Sr3Cu2Mg2P4 (P-3m1)

This crystal was derived from Sr3Ag2Zn2P4 (P-3m1; itself a constructed crystal) by replacing Zn by Mg, then replacing Ag by Cu.

How was it computed?
r2SCAN: meta-GGA DFT (our DFT code), gave the structure
HSE06: hybrid DFT (our DFT code), relaxed for itself
PBEsol: plane-wave DFT (our DFT code), relaxed for itself
PET-OMAD-S: machine-learned potential, relaxed for itself

Computing times, on virtual CPUs of a shared AMD EPYC server
Method | k-points | One run
r2SCAN (our DFT code) | 9×9×2 | 48 s on 1 CPU
PBEsol (our DFT code) | 9×9×2 | 25 s on 1 CPU
OFR2 (VASP) | 9×9×2 | not given
r2SCAN+SOC (our DFT code) | 9×9×2 | 53 s on 2 CPUs
HSE06 (our DFT code) | 9×9×2 | 35 s on 6 CPUs
PET-OMAD-S | n/a | under 1 s on 1 CPU
One run is the wall time to compute the 11-atom cell from scratch, at fixed geometry with those k-points, plus any analysis of its bands, orbitals and charges, which differs between methods.

The formation energy's elemental references include orthorhombic P.

Where are the atoms?
The crystal is trigonal, P-3m1 (No. 164), with a = 4.190 Å, c = 15.746 Å. Its sites are P 2d (1/3, 2/3, 0.3907), 2d (2/3, 1/3, 0.1333); Mg 2d (2/3, 1/3, 0.4406); Sr 1a (0, 0, 0), 2c (0, 0, 0.2664); Cu 2d (1/3, 2/3, 0.1335).

What is known of its stability?
At 0 K, r2SCAN finds no imaginary vibration at the zone centre.

What does the calculation predict?
Property | r2SCAN | HSE06 | PBEsol | PET-OMAD-S
Band gap (eV) | 0.50 | 1.06 | 0.21 | n/a
Formation energy (eV/atom) | −1.039 | −1.000 | −0.901 | −0.898
Volume per atom (Å³) | 21.76 | 21.86 | 21.16 | 21.16
Bulk modulus (GPa) | n/a | 63 | 66 | 61
Harmonic-mean electron mass (m_e) | 0.630 | 0.674 | n/a | n/a
Harmonic-mean hole mass (m_e) | 0.23 | 0.23 | n/a | n/a
Shear modulus (GPa) | n/a | 47 | 47 | 43
Debye temperature from elasticity (K) | n/a | 408 | 407 | 392
Highest TO phonon at Γ (cm⁻¹) | 346 | 347 | 344 | 340

In r2SCAN the gap is indirect; the valence edge is mainly P p and Cu d; the conduction edge is mainly Sr d and Sr s.